Relaxed structures from a DFT study of these cases:
- an O vacancy with 2 N in place of 2 O beside it near the interface of amorphous HfO2 on amorphous In2O3
- an O vacancy near the interface of amorphous HfO2 on amorphous In2O3

They can include metastable forms and reference structures, such as a clean host or a free molecule. Learned potentials proposed many of the starting structures, and made any amorphous part.

A periodic cell (Hf40In52N2O155, charge +3, net moment 1 μB), relaxed in r2SCAN:
249
Lattice="11 0 0 0 11 0 0 0 26.2338" pbc="T T T"
O 9.525 7.198 0.312
Hf 7.671 8.111 0.27
O 5.759 9.389 0.259
O 10.896 4.537 0.446
Hf 5.569 5.537 0.383
O 3.823 6.422 0.449
O 1.016 0.9 0.482
In 9.781 0.19 0.641
O 7.718 0.788 0.679
In 1.703 5.677 0.768
O 2.755 9.915 0.941
O 2.665 3.679 0.951
In 0.704 2.855 1.334
In 5.754 0.259 1.427
In 3.894 8.28 1.378
O 6.543 7.018 1.593
O 3.811 1.28 1.699
O 8.645 9.345 1.675
O 9.853 1.934 1.893
In 10.751 8.37 1.902
O 1.703 7.474 2.039
In 7.928 2.898 2.056
O 5.561 4.577 2.108
In 2.089 0.191 2.457
O 6.145 1.98 2.612
In 4.24 3.059 2.791
O 1.081 4.965 2.848
O 8.284 4.785 2.914
O 0.203 10.221 3.041
O 1.351 2.028 3.223
O 4.252 7.567 3.344
O 5.67 10.206 3.302
In 7.53 9.235 3.396
In 6.545 5.919 3.46
In 10.146 5.359 3.588
O 10.15 7.483 3.748
In 2.37 6.518 3.838
In 10.272 1.478 3.934
O 8.248 2.1 4.132
O 3.525 4.532 4.194
O 7.25 7.568 4.467
O 2.684 10.601 4.474
In 6.372 0.988 4.604
In 1.602 3.654 4.633
O 4.397 2.017 4.684
O 10.48 3.484 4.69
In 4.261 9.089 4.843
O 7.959 10.512 4.945
In 0.806 9.626 5.04
O 2.266 8.099 5.307
O 6.44 5.009 5.413
In 8.31 3.604 5.606
O 9.259 5.499 5.648
O 1.321 5.618 5.575
O 10.728 0.495 5.683
In 9.015 7.526 5.672
In 4.812 3.73 5.869
In 3.214 0.881 6.146
O 5.106 10.698 6.179
O 6.699 2.401 6.279
O 1.839 2.562 6.397
O 10.393 8.919 6.474
O 4.648 7.916 6.613
In 9.011 10.565 6.694
In 10.803 4.96 6.998
In 2.664 6.757 7.021
In 6.047 6.348 7.154
O 7.608 7.895 7.176
O 4.21 5.213 7.272
O 9.661 3.13 7.407
In 0.357 1.597 7.527
O 4.207 2.336 7.491
O 1.893 10.896 7.601
In 6.002 1.364 7.919
In 5.73 9.332 7.879
O 1.594 5.031 8.141
O 7.413 10.758 8.099
O 10.098 6.472 8.274
O 10.142 0.124 8.404
In 2.979 3.616 8.571
O 7.309 5.133 8.594
O 1.715 7.708 8.598
In 0.393 9.286 8.573
O 4.717 10.94 9.032
In 8.287 7.167 9.081
O 5.963 7.634 9.098
In 8.718 3.497 9.341
O 1.517 2.161 9.36
In 2.672 0.339 9.602
O 6.646 2.366 9.643
In 0.698 6.074 9.7
O 9.58 8.855 9.682
O 10.463 4.369 9.989
In 8.633 10.801 9.991
O 4.068 4.15 10.21
In 6.057 4.471 10.181
O 1.345 9.987 10.445
O 9.347 1.804 10.634
In 5.583 0.807 10.897
O 6.67 9.987 10.882
In 0.365 2.873 11.082
O 7.932 7.296 11.183
O 3.583 7.399 11.242
In 5.682 7.981 11.151
O 7.851 4.262 11.318
O 3.598 1.091 11.36
O 0.479 7.121 11.461
O 1.683 4.684 11.57
O 5.739 5.88 11.743
In 9.707 8.254 11.792
In 2.012 8.581 11.818
In 3.661 5.388 11.952
O 9.042 10.272 12.043
In 8.289 2.572 12.419
O 6.733 1.181 12.545
O 0.966 1.575 12.749
In 7.665 5.866 12.749
O 10.247 3.659 12.89
In 3.044 2.219 13.031
In 0.245 5.491 12.962
O 4.466 3.667 13.121
O 5.837 8.621 13.196
In 7.194 10.217 13.177
O 0.202 9.034 13.281
In 10.502 10.99 13.285
O 9.516 6.772 13.409
O 3.126 9.027 13.534
O 9.261 1.539 14.011
O 7.218 3.49 14.193
O 3.926 6.034 14.176
O 1.614 3.916 14.261
O 3.649 0.987 14.609
Hf 0.127 2.649 14.59
O 6.645 6.024 14.579
O 8.71 9.257 14.649
Hf 4.527 8.041 14.674
In 2.235 10.414 14.748
Hf 5.405 4.276 14.79
O 0.75 6.364 14.843
O 0.5 0.543 15.138
Hf 10.406 7.995 15.098
O 6.864 0.302 15.172
Hf 7.922 2.164 15.591
Hf 2.44 5.466 15.553
O 9.684 3.598 15.657
O 1.164 8.842 15.664
O 3.587 3.767 15.942
O 6.134 8.421 15.863
O 3.804 9.721 16.09
Hf 4.93 0.554 16.168
O 9.133 6.499 16.232
O 5.882 2.549 16.257
O 3.344 7.151 16.337
Hf 8.074 10.015 16.441
Hf 7.069 6.802 16.457
O 9.127 0.779 16.565
O 0.92 2.438 16.64
O 5.652 5.287 16.716
O 10.025 9.302 16.869
Hf 9.335 4.734 17.238
Hf 0.055 0.733 17.313
Hf 2.247 8.512 17.278
O 8.023 3.191 17.457
Hf 2.651 3.064 17.618
O 1.98 5.05 17.552
O 6.21 10.683 17.555
O 3.679 1.069 17.658
O 7.821 8.333 17.741
O 1.459 10.397 17.92
Hf 6.228 3.918 17.996
O 0.636 7.419 18.041
O 7.594 5.569 18.258
O 4.426 3.305 18.65
O 10.631 4.473 18.689
Hf 9.953 8.579 18.813
O 8.54 10.325 18.77
O 10.107 1.52 18.988
O 1.596 1.748 19.049
Hf 6.665 9.545 19.059
O 2.98 8.753 19.217
Hf 2.868 0.097 19.32
O 5.782 7.75 19.276
Hf 1.085 5.833 19.353
O 8.948 7.226 19.89
N 2.245 4.008 19.994
Hf 0.151 2.926 20.073
O 6.147 4.388 20.123
Hf 7.061 6.344 20.218
O 4.873 10.181 20.171
O 10.504 9.891 20.259
Hf 8.955 0.533 20.373
O 7.171 1.685 20.505
N 2.814 5.152 20.483
Hf 4.243 3.466 20.627
O 0.399 7.438 20.557
O 3.838 1.463 20.682
Hf 4.241 8.26 20.698
O 7.252 10.156 21.016
O 0.073 4.889 21.111
O 1.941 10.703 21.194
O 9.477 2.479 21.266
O 8.392 5.117 21.27
O 5.393 6.769 21.484
Hf 5.721 0.616 21.597
Hf 0.814 9.051 21.73
Hf 7.496 3.404 21.767
Hf 9.813 6.538 21.821
O 0.908 2.362 21.904
O 7.782 7.548 22.023
O 2.753 8.075 22.036
O 5.519 2.675 22.205
O 9.318 0.112 22.35
Hf 2.513 1.107 22.619
O 9.977 8.515 22.64
O 3.099 3.218 22.654
O 4.229 10.874 22.74
Hf 1.222 4.431 22.812
Hf 8.073 9.524 22.884
O 0.686 6.472 23.039
O 6.405 4.819 23.065
Hf 10.21 1.758 23.234
Hf 6.441 6.824 23.384
O 6.79 0.304 23.475
O 8.249 2.803 23.521
O 6.087 8.865 23.54
O 0.858 0.577 23.718
Hf 4.482 4.42 23.651
O 1.086 8.986 23.848
O 9.265 6.234 23.911
O 4.521 6.459 23.946
O 10.828 3.649 23.952
Hf 2.542 7.276 24
O 2.55 5.127 24.169
Hf 5.006 10.266 24.563
O 3.106 0.779 24.702
Hf 10.438 7.845 24.724
O 3.404 9.031 24.845
O 8.513 8.957 24.797
O 9.393 1.099 24.997
Hf 7.449 1.732 25.1
In 9.384 4.663 25.282
O 6.87 6.54 25.376
Hf 1.694 10.33 25.383
O 4.939 3.858 25.451
O 5.491 1.075 25.611
O 1.195 7.104 25.552
In 3.644 2.212 26.064
O 7.809 3.542 26.163
O 10.919 9.503 26.2

A periodic cell (Hf40In52N2O155, charge +3, net moment 1 μB), relaxed in r2SCAN:
249
Lattice="11 0 0 0 11 0 0 0 26.2338" pbc="T T T"
O 9.52 7.227 0.304
Hf 7.668 8.14 0.258
O 5.738 9.405 0.305
O 10.918 4.552 0.431
Hf 5.644 5.506 0.396
O 3.893 6.397 0.446
O 1.018 0.916 0.512
In 9.779 0.224 0.641
O 7.716 0.847 0.705
In 1.737 5.684 0.708
O 2.675 3.695 0.956
O 2.751 9.901 0.965
In 0.716 2.887 1.372
In 3.917 8.266 1.354
In 5.75 0.273 1.456
O 6.613 6.999 1.598
O 3.807 1.292 1.709
O 8.644 9.378 1.668
O 9.867 1.956 1.913
In 10.758 8.368 1.9
O 1.709 7.44 2.023
In 7.933 2.896 2.083
O 5.589 4.566 2.134
In 2.098 0.19 2.475
O 6.15 1.979 2.65
In 4.253 3.055 2.809
O 1.089 4.926 2.847
O 8.3 4.761 2.976
O 0.22 10.204 3.06
O 1.361 2.018 3.25
O 4.273 7.551 3.325
O 5.688 10.201 3.321
In 7.55 9.226 3.393
In 6.56 5.919 3.474
In 10.174 5.349 3.607
O 10.145 7.475 3.739
In 2.394 6.49 3.816
In 10.288 1.462 3.951
O 8.267 2.071 4.148
O 3.538 4.523 4.207
O 7.244 7.573 4.483
O 2.706 10.581 4.484
In 6.391 0.964 4.624
O 4.402 2.002 4.698
O 10.495 3.47 4.725
In 1.62 3.636 4.656
In 4.288 9.066 4.834
In 0.833 9.601 5.049
O 7.991 10.486 4.953
O 2.293 8.068 5.293
O 6.455 4.997 5.42
In 8.323 3.597 5.599
O 1.326 5.605 5.569
O 10.757 0.473 5.697
O 9.272 5.494 5.663
In 9.023 7.521 5.664
In 4.838 3.706 5.879
In 3.239 0.854 6.156
O 5.135 10.679 6.179
O 6.716 2.392 6.287
O 1.864 2.543 6.426
O 10.422 8.887 6.482
O 4.672 7.897 6.608
In 9.045 10.541 6.701
In 10.815 4.928 6.995
In 2.681 6.729 7.009
In 6.063 6.326 7.152
O 7.633 7.87 7.187
O 4.225 5.19 7.271
O 9.681 3.094 7.412
In 0.379 1.56 7.541
O 4.237 2.3 7.497
O 1.92 10.853 7.607
In 6.032 1.332 7.921
In 5.767 9.309 7.868
O 1.608 4.993 8.131
O 7.446 10.735 8.087
O 10.129 6.434 8.294
O 10.177 0.079 8.423
In 2.981 3.566 8.55
O 7.335 5.102 8.582
O 1.748 7.665 8.607
In 0.423 9.242 8.588
O 4.752 10.904 9.032
In 8.315 7.12 9.078
O 5.976 7.605 9.091
In 8.748 3.453 9.339
O 1.549 2.102 9.373
In 2.709 0.275 9.606
O 6.684 2.329 9.647
In 0.725 6.023 9.702
O 9.605 8.819 9.699
O 10.493 4.312 9.999
In 8.658 10.762 10.009
O 4.106 4.092 10.172
In 6.093 4.431 10.165
O 1.389 9.921 10.47
O 9.376 1.75 10.642
O 6.74 9.992 10.847
In 5.625 0.78 10.907
In 0.393 2.803 11.086
In 5.758 7.959 11.129
O 7.952 7.232 11.181
O 7.881 4.226 11.306
O 3.651 7.366 11.343
O 3.634 1.005 11.369
O 1.704 4.629 11.533
O 0.501 7.069 11.471
O 5.757 5.829 11.739
In 9.723 8.21 11.781
In 3.68 5.289 11.899
In 2.046 8.527 11.867
O 9.063 10.223 12.109
In 8.338 2.549 12.415
O 6.759 1.187 12.575
O 0.987 1.52 12.773
In 7.655 5.797 12.779
O 10.265 3.597 12.879
In 0.252 5.416 12.922
In 3.069 2.112 13.045
O 4.517 3.535 13.087
O 5.937 8.655 13.14
O 0.222 8.965 13.298
In 7.246 10.258 13.263
In 10.543 10.941 13.331
O 9.504 6.735 13.401
O 3.175 8.896 13.625
O 9.277 1.519 14.042
O 3.9 5.838 14.087
O 7.279 3.648 14.182
O 1.601 3.876 14.249
O 6.464 6.195 14.527
Hf 4.681 7.755 14.475
O 3.684 0.857 14.594
Hf 0.144 2.595 14.64
Hf 5.369 4.263 14.759
O 0.73 6.318 14.782
O 8.759 9.256 14.832
In 2.264 10.283 14.813
Hf 10.374 7.883 15.061
O 6.905 0.343 15.224
O 0.538 0.461 15.17
Hf 2.412 5.454 15.516
Hf 7.939 2.256 15.584
O 9.73 3.652 15.655
O 1.058 8.779 15.761
O 3.596 3.753 15.884
O 5.914 8.391 15.907
O 3.299 7.198 16.106
Hf 4.906 0.533 16.209
O 5.902 2.589 16.236
O 9.075 6.527 16.17
O 3.612 9.869 16.446
Hf 7.027 6.889 16.498
O 9.154 0.956 16.622
O 0.943 2.367 16.63
Hf 8.135 10.178 16.574
O 5.662 5.314 16.685
O 10.117 9.707 17.146
Hf 9.371 4.795 17.242
Hf 2.275 8.469 17.277
Hf 0.053 0.614 17.374
O 8.041 3.263 17.449
Hf 2.641 3.093 17.547
O 1.99 5.064 17.506
O 6.184 10.699 17.57
O 3.703 1.228 17.665
O 7.852 8.422 17.695
Hf 6.23 3.97 17.98
O 0.402 7.389 17.974
O 7.612 5.614 18.247
O 1.528 10.271 18.22
O 4.383 3.473 18.649
O 10.694 4.539 18.666
Hf 9.989 8.625 18.903
O 8.355 10.408 18.879
O 10.174 1.518 19.032
O 2.799 7.401 19.028
O 1.653 1.911 19.089
O 5.816 7.631 19.14
Hf 6.518 9.514 19.082
Hf 2.895 0.295 19.344
Hf 1.223 5.993 19.351
O 4.429 9.821 19.8
O 8.895 7.309 19.928
Hf 0.142 3.037 20.076
O 6.185 4.4 20.125
N 2.284 4.138 20.159
Hf 7.088 6.363 20.214
O 10.429 9.989 20.333
Hf 8.927 0.617 20.371
O 0.355 7.579 20.527
Hf 4.054 7.891 20.472
O 7.154 1.753 20.579
Hf 4.276 3.518 20.629
O 3.988 1.493 20.686
N 2.824 5.2 20.835
O 0.068 4.987 21.103
O 6.953 10.167 21.066
O 1.921 10.798 21.179
O 9.466 2.571 21.264
O 8.413 5.177 21.296
O 5.407 6.774 21.433
Hf 5.739 0.739 21.745
Hf 7.508 3.486 21.806
Hf 9.825 6.603 21.829
Hf 0.79 9.165 21.758
O 0.893 2.409 21.903
O 2.721 8.169 21.953
O 7.756 7.612 22.062
O 5.521 2.788 22.287
O 9.206 0.194 22.358
Hf 2.469 1.132 22.675
O 9.959 8.584 22.663
O 3.086 3.154 22.769
Hf 1.254 4.476 22.769
O 4.215 10.919 22.755
Hf 8.035 9.558 22.902
O 0.708 6.551 23.003
O 6.415 4.891 23.096
Hf 10.189 1.828 23.237
Hf 6.38 6.89 23.375
O 6.764 0.396 23.539
O 8.249 2.872 23.559
Hf 4.463 4.452 23.637
O 0.814 0.614 23.733
O 6.112 8.925 23.659
O 4.459 6.52 23.843
O 10.824 3.708 23.918
O 9.309 6.282 23.919
Hf 2.515 7.324 23.942
O 1.085 9.049 23.85
O 2.531 5.165 24.18
Hf 4.971 10.299 24.599
O 3.083 0.775 24.743
Hf 10.434 7.896 24.727
O 8.532 9.033 24.812
O 3.394 9.046 24.858
O 9.383 1.181 25.023
Hf 7.435 1.803 25.141
In 9.401 4.695 25.275
O 4.944 3.884 25.433
O 6.844 6.594 25.355
Hf 1.692 10.339 25.429
O 1.208 7.153 25.537
O 5.477 1.105 25.653
In 3.645 2.24 26.068
O 7.775 3.633 26.198
O 10.914 9.528 26.225

A periodic cell (Hf40In52N2O155, charge +1, net moment 1 μB), relaxed in r2SCAN:
249
Lattice="11 0 0 0 11 0 0 0 26.2338" pbc="T T T"
O 10.932 9.528 0.017
Hf 5.383 5.576 0.158
O 5.85 9.567 0.245
O 9.533 7.243 0.313
Hf 7.723 8.238 0.258
O 10.92 4.598 0.443
O 1.068 0.881 0.539
O 3.757 6.622 0.492
In 9.812 0.246 0.619
O 7.724 0.904 0.727
In 1.689 5.774 0.809
O 2.684 3.769 0.923
O 2.825 9.78 1.11
In 5.713 0.435 1.376
In 0.758 2.91 1.351
In 4.345 8.394 1.482
O 3.772 1.383 1.558
O 8.688 9.442 1.698
O 6.477 7.49 1.781
O 9.909 1.998 1.861
In 7.955 2.907 2.009
O 5.487 4.769 1.971
In 10.689 8.435 1.962
O 1.491 7.416 2.179
In 2.151 0.214 2.467
O 6.101 2.133 2.602
In 4.197 3.162 2.667
O 1.037 4.875 2.862
O 8.223 4.781 2.959
O 0.207 10.278 3.109
O 1.377 2.024 3.244
O 5.593 10.242 3.193
In 7.402 9.149 3.314
In 6.467 5.979 3.395
O 4.223 7.548 3.437
In 10.122 5.365 3.568
O 9.953 7.474 3.721
In 10.292 1.427 3.882
In 2.345 6.526 3.855
O 8.255 2.018 4.052
O 3.499 4.55 4.162
In 6.35 0.974 4.524
O 2.692 10.59 4.484
O 4.355 2.02 4.61
In 1.575 3.645 4.636
O 7.096 7.575 4.552
O 10.432 3.458 4.675
In 4.233 9.073 4.901
O 7.885 10.428 4.908
In 0.818 9.66 5.098
O 6.417 4.993 5.351
O 2.24 8.1 5.362
In 8.301 3.59 5.487
O 1.284 5.613 5.565
In 8.934 7.537 5.626
O 10.686 0.499 5.689
O 9.23 5.502 5.655
In 4.8 3.716 5.796
In 3.216 0.894 6.107
O 6.704 2.381 6.191
O 5.112 10.695 6.151
O 1.824 2.554 6.403
O 10.357 8.89 6.466
In 8.976 10.55 6.648
O 4.634 7.905 6.664
In 10.763 4.948 6.989
In 2.654 6.722 7.025
In 6.051 6.32 7.087
O 4.207 5.189 7.23
O 7.596 7.875 7.2
O 4.225 2.325 7.44
O 9.654 3.097 7.382
In 0.335 1.563 7.518
O 1.883 10.853 7.532
In 6.014 1.324 7.818
In 5.754 9.293 7.894
O 1.586 4.978 8.104
O 7.414 10.73 8.086
O 10.085 6.408 8.344
O 10.129 0.07 8.389
In 2.97 3.562 8.537
O 7.308 5.114 8.543
O 1.687 7.649 8.592
In 0.355 9.221 8.559
O 4.719 10.917 8.964
In 8.262 7.12 9.089
O 5.968 7.603 9.129
O 1.532 2.084 9.336
In 8.739 3.443 9.309
In 2.676 0.255 9.545
O 6.657 2.345 9.544
In 0.722 5.979 9.704
O 9.552 8.834 9.708
O 10.509 4.239 9.989
In 8.633 10.757 10.022
In 6.066 4.447 10.113
O 4.085 4.094 10.167
O 1.368 9.906 10.394
O 9.332 1.724 10.616
In 5.593 0.834 10.79
O 6.654 9.999 10.855
In 0.394 2.725 11.097
O 7.864 4.204 11.247
O 7.926 7.246 11.195
In 5.686 7.939 11.175
O 3.618 1.029 11.291
O 3.585 7.364 11.265
O 0.458 7.08 11.423
O 1.717 4.652 11.476
O 5.753 5.817 11.716
In 9.698 8.219 11.784
In 1.993 8.54 11.835
In 3.682 5.331 11.927
O 8.949 10.193 12.181
In 8.329 2.531 12.393
O 6.673 1.246 12.49
In 7.684 5.764 12.72
O 1.053 1.563 12.804
O 10.252 3.579 12.844
In 0.257 5.384 12.847
In 3.104 2.106 13.004
O 4.455 3.625 13.124
O 5.829 8.633 13.2
In 7.039 10.302 13.158
O 0.211 8.944 13.274
O 9.531 6.693 13.375
O 3.091 8.965 13.57
In 10.217 10.705 13.745
O 9.284 1.531 14.027
O 7.264 3.516 14.118
O 4.049 6.012 14.147
O 1.595 3.912 14.229
O 3.708 0.88 14.574
Hf 0.188 2.565 14.592
O 6.755 6.021 14.564
O 0.899 6.393 14.57
Hf 4.526 8.03 14.727
Hf 5.438 4.298 14.764
In 2.237 10.327 14.824
O 8.968 9.267 14.937
Hf 10.475 7.766 15.013
O 6.966 0.293 15.173
O 0.537 0.45 15.221
Hf 2.471 5.434 15.438
Hf 7.966 2.223 15.575
O 9.736 3.624 15.608
O 1.076 8.749 15.81
O 3.631 3.817 15.92
O 6.136 8.378 15.891
O 3.816 9.691 16.134
Hf 4.926 0.557 16.199
O 5.936 2.577 16.202
O 9.254 6.496 16.185
O 3.307 7.151 16.248
Hf 7.174 6.83 16.426
O 9.188 0.931 16.616
O 0.951 2.395 16.599
Hf 8.155 10.15 16.65
O 5.715 5.348 16.679
Hf 9.437 4.726 17.23
O 1.744 5.087 17.309
O 10.193 9.796 17.306
O 8.073 3.238 17.435
Hf 2.184 8.33 17.399
Hf 0.114 0.664 17.471
O 6.213 10.637 17.509
O 3.634 1.149 17.583
Hf 2.592 3.178 17.599
O 7.926 8.353 17.782
Hf 6.284 3.98 17.957
O 0.421 7.401 18.039
O 7.694 5.617 18.206
O 1.732 10.168 18.22
O 4.479 3.322 18.514
O 10.617 4.482 18.761
Hf 9.961 8.642 18.943
O 8.321 10.409 18.908
O 1.542 1.751 18.972
O 10.13 1.52 19.062
O 2.833 7.16 19.169
Hf 6.463 9.566 19.177
Hf 1.16 5.883 19.344
Hf 2.934 0.315 19.406
O 5.719 7.709 19.493
N 2.216 4.024 19.705
O 9.075 7.144 19.939
O 4.808 10.556 19.895
O 6.161 4.486 20.022
Hf 0.226 2.991 20.129
Hf 7.197 6.381 20.192
Hf 8.906 0.624 20.425
O 10.441 9.948 20.375
Hf 4.18 3.587 20.459
O 7.151 1.779 20.591
O 0.485 7.521 20.648
O 3.68 1.663 20.857
Hf 3.974 7.065 20.862
O 7.069 10.195 21.096
O 0.223 4.979 21.16
O 1.969 10.703 21.187
O 9.534 2.547 21.305
O 8.4 5.166 21.382
Hf 5.624 0.7 21.561
N 3.349 5.167 21.573
O 5.699 6.536 21.69
Hf 0.857 9.127 21.816
Hf 7.464 3.474 21.851
Hf 9.882 6.586 21.881
O 1.041 2.472 21.961
O 7.877 7.668 22.014
O 5.402 2.878 22.144
O 2.842 8.031 22.136
O 9.258 0.189 22.38
O 10.04 8.587 22.727
O 4.24 10.896 22.746
Hf 2.492 1.088 22.787
Hf 1.322 4.495 22.934
Hf 8.052 9.583 22.914
O 0.56 6.466 23.24
Hf 10.236 1.811 23.257
O 6.556 4.729 23.329
O 6.754 0.336 23.474
O 8.261 2.755 23.501
Hf 4.484 4.482 23.482
Hf 6.751 6.747 23.494
O 3.004 2.934 23.581
O 0.813 0.562 23.744
O 6.232 8.796 23.734
O 9.064 6.334 23.93
O 1.215 9.007 23.902
O 10.789 3.711 23.965
O 4.741 6.437 24.16
Hf 2.682 7.334 24.164
O 2.599 5.265 24.295
Hf 5.08 10.308 24.549
O 3.131 0.56 24.825
Hf 10.487 7.911 24.753
O 8.608 9.091 24.846
O 9.397 1.142 25.013
O 3.549 8.995 24.965
Hf 7.454 1.797 25.104
In 9.397 4.75 25.302
O 4.925 3.914 25.4
O 5.497 1.177 25.551
O 6.948 6.565 25.59
O 1.252 7.258 25.638
Hf 1.809 10.204 25.567
In 3.56 2.331 25.827
O 7.869 3.571 26.143

A periodic cell (Hf40In52N2O155, charge +4), relaxed in r2SCAN:
249
Lattice="11 0 0 0 11 0 0 0 26.2338" pbc="T T T"
Hf 5.338 5.581 0.143
O 3.59 6.609 0.238
O 5.732 9.35 0.193
O 9.517 7.213 0.304
Hf 7.576 7.995 0.331
O 0.846 0.781 0.512
O 7.641 0.539 0.59
O 10.692 4.521 0.552
In 9.721 0.087 0.711
O 2.537 3.678 0.844
In 1.593 5.62 0.915
O 2.7 9.868 0.938
In 0.583 2.772 1.208
In 5.627 0.259 1.331
O 6.125 7.162 1.512
In 3.964 8.292 1.458
O 3.713 1.318 1.563
O 8.583 9.23 1.69
O 9.704 1.897 1.895
O 5.35 4.616 1.91
In 10.692 8.342 1.902
In 7.835 2.975 2.039
O 1.637 7.484 2.059
In 2.016 0.184 2.42
O 6.083 1.966 2.521
In 4.158 3.058 2.7
O 8.098 4.925 2.747
O 0.975 4.993 2.893
O 0.109 10.203 2.982
O 1.237 2.032 3.139
O 5.501 10.189 3.204
In 6.269 5.966 3.36
O 4.175 7.497 3.428
In 7.383 9.297 3.365
In 9.975 5.329 3.505
O 10.149 7.438 3.757
In 10.147 1.553 3.935
In 2.232 6.559 3.871
O 8.128 2.257 4.136
O 3.46 4.516 4.125
O 7.19 7.556 4.328
O 2.573 10.627 4.449
In 6.276 1.049 4.563
O 4.322 2.021 4.622
In 1.545 3.639 4.553
O 10.422 3.533 4.707
In 4.138 9.101 4.861
O 7.864 10.611 4.864
In 0.684 9.646 4.992
O 6.311 5.041 5.346
O 2.16 8.148 5.326
O 9.15 5.503 5.595
O 1.341 5.607 5.585
In 8.918 7.531 5.582
O 10.615 0.526 5.654
In 8.153 3.667 5.688
In 4.696 3.743 5.827
In 3.135 0.895 6.123
O 5.005 10.692 6.136
O 6.581 2.42 6.292
O 1.752 2.562 6.334
O 10.271 8.942 6.425
O 4.556 7.923 6.632
In 8.905 10.581 6.654
In 10.767 4.942 6.86
In 2.611 6.771 7.016
In 5.971 6.352 7.137
O 7.523 7.907 7.092
O 4.135 5.218 7.252
O 9.622 3.176 7.45
In 0.285 1.624 7.512
O 4.109 2.344 7.473
O 1.815 10.934 7.613
In 5.644 9.364 7.864
In 5.922 1.406 7.963
O 1.492 5.039 8.138
O 7.334 10.775 8.065
O 9.941 6.355 8.204
O 10.052 0.152 8.375
O 1.604 7.751 8.533
In 0.374 9.398 8.533
In 2.916 3.658 8.568
O 7.261 5.125 8.575
In 8.213 7.221 9.02
O 4.655 10.95 9.042
O 5.957 7.668 9.074
O 1.455 2.189 9.349
In 8.801 3.638 9.4
In 2.637 0.39 9.628
In 0.532 6.194 9.568
O 9.604 8.832 9.648
O 6.556 2.343 9.707
In 8.591 10.807 9.984
O 4.027 4.255 10.159
In 6.037 4.433 10.176
O 10.508 4.479 10.234
O 1.332 9.994 10.448
O 9.35 1.839 10.632
O 6.665 10.012 10.851
In 5.538 0.813 10.956
In 0.369 2.825 11.134
O 7.967 7.31 11.141
In 5.699 7.995 11.136
O 3.602 7.405 11.212
O 7.85 4.242 11.316
O 3.557 1.163 11.384
O 0.582 7.011 11.465
O 5.773 5.899 11.702
In 9.772 8.212 11.758
In 2.033 8.575 11.803
In 3.698 5.416 11.949
O 1.871 4.298 11.954
O 9.054 10.224 12.02
In 8.293 2.562 12.451
O 6.753 1.151 12.572
In 7.71 5.884 12.693
O 0.952 1.535 12.8
In 2.982 2.402 13.016
O 10.252 3.605 12.977
In 0.276 5.419 12.974
O 4.567 3.693 13.09
O 5.865 8.633 13.175
In 7.234 10.207 13.199
In 10.504 10.973 13.25
O 0.238 9.016 13.262
O 9.57 6.759 13.383
O 3.16 9.045 13.506
O 9.233 1.477 14.045
O 7.258 3.471 14.22
O 3.966 6.078 14.17
O 1.548 3.888 14.543
O 6.721 6.037 14.519
O 3.599 1.113 14.66
Hf 0.106 2.584 14.669
Hf 4.565 8.071 14.667
O 8.763 9.24 14.701
In 2.281 10.46 14.687
Hf 5.459 4.32 14.755
O 0.85 6.444 14.771
O 0.468 0.474 15.132
Hf 10.493 8.009 15.093
O 6.835 0.264 15.212
Hf 7.925 2.147 15.63
Hf 2.487 5.523 15.58
O 9.7 3.539 15.728
O 1.209 8.937 15.731
O 6.208 8.42 15.826
O 3.691 3.862 15.895
O 3.858 9.76 16.031
Hf 4.937 0.573 16.178
O 5.915 2.54 16.293
O 9.255 6.489 16.251
Hf 7.176 6.792 16.393
O 3.398 7.189 16.363
Hf 8.024 9.964 16.477
O 9.059 0.74 16.62
O 5.756 5.331 16.679
O 0.94 2.206 16.814
O 10.07 9.339 16.951
Hf 10.989 0.429 17.213
Hf 9.393 4.712 17.295
Hf 2.379 8.582 17.336
Hf 2.693 3.002 17.462
O 8.071 3.157 17.521
O 1.981 5.012 17.557
O 6.147 10.633 17.622
O 3.669 1.09 17.709
O 7.777 8.292 17.761
Hf 6.27 3.931 17.965
O 0.781 7.525 18.148
O 1.54 10.452 18.115
O 7.662 5.56 18.247
O 4.42 3.437 18.552
O 10.675 4.47 18.75
O 8.565 10.289 18.774
Hf 10.067 8.564 18.913
O 10.476 1.336 19.05
O 3.416 8.907 19.076
Hf 6.684 9.483 19.119
Hf 1.276 5.893 19.365
Hf 3.175 10.862 19.377
O 2.108 2.833 19.514
O 5.96 7.672 19.649
O 9.092 7.114 19.834
Hf 0.18 2.942 20.076
O 6.256 4.281 20.082
Hf 7.206 6.192 20.235
N 3.205 6.532 20.158
N 3.161 5.309 20.252
Hf 9.057 0.489 20.362
O 10.494 9.851 20.4
O 5.017 10.118 20.392
Hf 4.21 3.341 20.512
O 7.219 1.612 20.582
O 4.004 1.35 20.688
O 0.477 7.493 20.725
O 7.389 10.111 20.988
O 0.471 4.856 21.066
O 2.088 10.657 21.104
O 9.529 2.423 21.242
Hf 4.524 8.058 21.159
O 8.605 5.017 21.261
Hf 5.793 0.567 21.65
Hf 7.592 3.35 21.771
O 5.439 6.296 21.793
Hf 9.893 6.559 21.822
O 7.878 7.473 21.94
Hf 0.919 9.158 21.949
O 0.894 2.364 22.016
O 5.553 2.814 22.156
O 9.305 0.085 22.345
O 2.835 8.083 22.266
O 3.127 3.343 22.391
Hf 2.531 1.132 22.551
O 10.015 8.523 22.829
Hf 8.127 9.466 22.76
Hf 1.217 4.407 22.92
O 5.754 8.722 22.911
O 4.3 0.171 23.01
O 6.781 4.742 23.242
O 0.43 6.275 23.193
O 0.837 0.086 23.315
Hf 10.231 1.662 23.253
Hf 4.711 4.555 23.325
O 6.885 0.094 23.483
O 8.285 2.557 23.47
Hf 6.848 6.73 23.582
O 2.81 5.344 23.75
O 9.064 6.229 23.913
O 1.19 8.738 24.024
O 10.793 3.561 24.059
Hf 2.763 7.314 24.316
O 4.934 6.468 24.355
Hf 5.252 10.026 24.469
O 2.512 1.225 24.63
O 7.759 8.598 24.615
Hf 10.529 7.637 24.769
O 3.458 9.236 24.845
O 9.448 0.94 25.002
Hf 7.466 1.574 25.093
O 4.856 3.892 25.209
In 9.23 4.621 25.297
Hf 1.653 10.371 25.355
O 5.409 0.986 25.481
O 1.19 6.832 25.548
O 7.134 6.171 25.637
In 3.679 2.287 25.905
O 7.803 3.311 26.126
O 10.852 9.433 26.079
